Relaxed surfaces of SrLaTe2 (P4/mmm)

Miller indices refer to the conventional cell with roughly a = 4.6 Å, c = 6.6 Å. A slab's termination, or an adsorbate's site, needn't be the most stable one. Unless it was free, the lattice is the bulk crystal's, which may come from another functional.

A (001) slab (2 La, 2 Sr and 4 Te atoms), relaxed in r2SCAN+rVV10 with the first 4 atoms held:
8
Lattice="4.6182 0 0 0 4.6182 0 0 0 25.464" pbc="T T F"
Te 0 0 11.095
La 2.309 2.309 11.095
Sr 0 0 14.369
Te 2.309 2.309 14.369
Te 2.309 2.309 7.749
Sr 0 0 7.883
La 2.309 2.309 17.47
Te 0 0 17.784

A (110) slab (5 La, 5 Sr and 10 Te atoms), relaxed in r2SCAN+rVV10:
20
Lattice="6.5311 0 0 0 6.5493 0 0 0 28.7021" pbc="T T F"
Te 3.266 0 7.682
Te 0 3.275 7.697
Sr 0 0 7.853
La 3.266 3.275 8.044
Sr 3.266 0 11.041
La 0 3.275 11.03
Te 0 0 11.074
Te 3.266 3.275 11.146
Sr 0 0 14.351
Te 3.266 0 14.351
Te 0 3.275 14.351
La 3.266 3.275 14.351
Te 0 0 17.628
Te 3.266 3.275 17.556
Sr 3.266 0 17.661
La 0 3.275 17.672
La 3.266 3.275 20.658
Sr 0 0 20.849
Te 3.266 0 21.02
Te 0 3.275 21.005

A (113) slab (7 La, 7 Sr and 14 Te atoms), relaxed in r2SCAN+rVV10 with the first 12 atoms held:
28
Lattice="6.5311 0 0 3.2655 11.7842 0 0 0 29.2517" pbc="T T F"
La 3.266 10.889 12.357
Te 6.531 10.889 12.357
Te 3.266 3.64 13.265
Sr 6.531 3.64 13.265
Te 3.266 8.175 14.172
La 6.531 8.175 14.172
Sr 3.266 0.925 15.08
Te 6.531 0.925 15.08
La 3.266 5.46 15.987
Te 6.531 5.46 15.987
Sr 3.266 9.995 16.894
Te 6.531 9.995 16.894
Te 3.266 0.136 7.789
Sr 6.531 0.005 7.995
Te 3.266 9.019 9.545
Sr 6.531 9.147 9.652
Te 6.531 1.888 10.514
La 3.266 1.647 10.656
Te 6.531 6.381 11.405
Sr 3.266 6.423 11.501
La 6.531 2.661 17.631
Te 3.266 2.811 17.881
Sr 6.531 7.39 18.717
Te 3.266 7.192 18.761
La 6.531 11.761 19.443
Te 6.531 0.224 19.65
La 3.266 9.287 21.037
Te 6.531 9.206 21.485

A (112) slab (7 La, 7 Sr and 14 Te atoms), relaxed in r2SCAN+rVV10 with the first 16 atoms held:
28
Lattice="6.5311 0 0 0 9.2492 0 0 0 31.8261" pbc="T T F"
Sr 0 0.026 12.445
Te 3.266 0.026 12.445
La 0 4.65 12.445
Te 3.266 4.65 12.445
Te 0 2.345 14.757
La 3.266 2.345 14.757
Te 0 6.969 14.757
Sr 3.266 6.969 14.757
La 0 0.039 17.069
Te 3.266 0.039 17.069
Sr 0 4.663 17.069
Te 3.266 4.663 17.069
Te 0 2.357 19.381
Sr 3.266 2.357 19.381
Te 0 6.982 19.381
La 3.266 6.982 19.381
Te 3.266 9.193 7.759
La 0 9.196 8.209
Sr 3.266 2.245 10.138
Te 0 2.417 10.063
Te 0 6.824 10.108
La 3.266 7.089 10.236
La 0 4.818 21.554
Te 3.266 0.071 21.746
Te 3.266 4.613 21.728
Sr 0 9.196 21.705
Sr 3.266 6.946 23.841
Te 0 6.855 24.073

A (210) slab (14 La, 14 Sr and 28 Te atoms), relaxed in r2SCAN+rVV10:
56
Lattice="6.5493 0 0 0 20.653 0 0 0 30.0971" pbc="T T F"
Te 0 19.75 7.637
La 3.275 19.906 8.069
Te 3.275 2.254 8.784
Te 3.275 12.452 8.81
Sr 0 2.088 8.923
Sr 0 12.542 8.94
Te 0 15.561 9.748
Te 0 5.204 9.838
La 3.275 15.46 10.057
La 3.275 5.116 10.193
Sr 0 18.644 10.769
Te 3.275 8.268 10.857
Te 3.275 18.592 10.883
Sr 0 8.169 11.059
La 3.275 1.019 11.873
Te 0 11.329 11.899
Te 0 1.045 11.961
La 3.275 11.346 11.964
Sr 0 14.493 12.904
Sr 0 4.121 13.025
Te 3.275 14.444 12.994
Te 3.275 4.084 13.119
Te 0 17.588 13.934
La 3.275 17.583 13.907
La 3.275 7.241 14.042
Te 0 7.21 14.098
Sr 0 0 15.049
Te 3.275 0 15.049
Sr 0 10.327 15.049
Te 3.275 10.327 15.049
Te 0 13.443 15.999
La 3.275 13.412 16.056
Te 0 3.065 16.163
La 3.275 3.07 16.19
Te 3.275 16.569 16.979
Te 3.275 6.209 17.103
Sr 0 16.532 17.072
Sr 0 6.16 17.193
La 3.275 9.307 18.133
Te 0 19.608 18.136
Te 0 9.324 18.198
La 3.275 19.634 18.224
Sr 0 12.484 19.038
Te 3.275 2.061 19.214
Te 3.275 12.385 19.24
Sr 0 2.009 19.329
La 3.275 15.537 19.904
La 3.275 5.193 20.04
Te 0 5.092 20.349
Te 0 15.449 20.259
Sr 0 8.111 21.157
Sr 0 18.565 21.175
Te 3.275 8.201 21.287
Te 3.275 18.399 21.314
La 3.275 0.747 22.028
Te 0 0.903 22.461

A (210) slab (7 La, 7 Sr and 14 Te atoms), relaxed in r2SCAN+rVV10 with the first 12 atoms held:
28
Lattice="6.5493 0 0 0 10.3265 0 0 0 29.0645" pbc="T T F"
Te 0 1.033 11.951
La 3.275 1.033 11.951
Sr 0 4.131 12.983
Te 3.275 4.131 12.983
Te 0 7.229 14.016
La 3.275 7.229 14.016
Sr 0 0 15.049
Te 3.275 0 15.049
Te 0 3.098 16.081
La 3.275 3.098 16.081
Sr 0 6.196 17.114
Te 3.275 6.196 17.114
Te 0 9.367 7.695
La 3.275 9.515 8.123
Te 3.275 2.199 8.796
Sr 0 2.067 8.913
Te 0 5.177 9.805
La 3.275 5.138 10.071
Sr 0 8.259 10.828
Te 3.275 8.253 10.961
Te 0 9.298 18.203
La 3.275 9.286 18.179
Sr 0 2.099 19.088
Te 3.275 2.026 19.267
La 3.275 5.165 20.009
Te 0 5.052 20.323
Sr 0 8.07 21.152
Te 3.275 8.151 21.316

A (100) slab (6 La, 6 Sr and 12 Te atoms), relaxed in r2SCAN+rVV10:
24
Lattice="6.5493 0 0 0 9.2363 0 0 0 29.4945" pbc="T T F"
Te 3.275 0 7.796
Sr 0 0 7.996
Te 0 2.375 10.055
Te 0 6.862 10.055
La 3.275 2.136 10.269
La 3.275 7.1 10.269
Sr 0 0 12.406
Sr 0 4.618 12.415
Te 3.275 4.618 12.389
Te 3.275 0 12.534
Te 0 2.309 14.747
La 3.275 2.309 14.747
Te 0 6.927 14.747
La 3.275 6.927 14.747
Te 3.275 4.618 16.96
Sr 0 0 17.079
Te 3.275 0 17.105
Sr 0 4.618 17.089
La 3.275 2.482 19.226
La 3.275 6.754 19.226
Te 0 2.244 19.44
Te 0 6.993 19.44
Sr 0 4.618 21.498
Te 3.275 4.618 21.698
